Relaxed surfaces of ZrC4Al4 (P-3m1)

Miller indices refer to the conventional cell with roughly a = 3.3 Å, c = 11.0 Å. A slab's termination, or an adsorbate's site, needn't be the most stable one. Unless it was free, the lattice is the bulk crystal's, which may come from another functional.

A (0001) slab with NH added as an adsorbate (Al12C12HNZr3), relaxed in RPBE with the first 15 atoms held:
29
Lattice="0 5.8504 0 -5.0666 2.9252 0 0 0 24.1962" pbc="T T F"
Al -1.689 0.975 6.354
Al -3.378 3.9 6.354
Al 0 3.9 6.354
C -3.378 1.95 6.544
C 0 1.95 6.544
C -1.689 4.875 6.544
Al -3.378 1.95 8.528
Al 0 1.95 8.528
Al -1.689 4.875 8.528
C -1.689 0.975 9.462
C -3.378 3.9 9.462
C 0 3.9 9.462
Zr 0 0 10.848
Zr -1.689 2.925 10.848
Zr -3.378 5.85 10.848
C -5.063 4.877 12.213
C -1.693 4.877 12.214
C -3.378 1.956 12.304
Al -1.636 0.948 13.165
Al -3.377 3.941 13.162
Al -0.052 3.874 13.165
C -3.378 3.69 15.078
C -0.042 3.799 15.146
C -1.647 6.724 15.146
Al -3.378 7.59 15.231
Al -5.063 4.809 15.48
Al -1.692 4.809 15.48
N -3.377 4.43 16.483
H -3.376 3.714 17.22

A (0001) slab with NH added as an adsorbate (Al12C12HNZr3), relaxed in RPBE with the first 15 atoms held:
29
Lattice="0 5.8504 0 -5.0666 2.9252 0 0 0 24.1962" pbc="T T F"
Al -1.689 0.975 6.354
Al -3.378 3.9 6.354
Al 0 3.9 6.354
C -3.378 1.95 6.544
C 0 1.95 6.544
C -1.689 4.875 6.544
Al -3.378 1.95 8.528
Al 0 1.95 8.528
Al -1.689 4.875 8.528
C -1.689 0.975 9.462
C -3.378 3.9 9.462
C 0 3.9 9.462
Zr 0 0 10.848
Zr -1.689 2.925 10.848
Zr -3.378 5.85 10.848
C -3.378 1.953 12.227
C -5.047 4.86 12.293
C -1.708 4.86 12.293
Al -1.712 1.004 13.128
Al -5.043 6.855 13.128
Al -3.378 3.829 13.21
C -1.681 1.058 15.1
C -0.008 3.984 15.1
Al -0.073 2.085 15.242
C -3.378 4.094 15.21
Al -1.615 5.01 15.242
Al -3.378 7.694 15.533
N -3.378 3.359 16.519
H -3.378 3.926 17.36
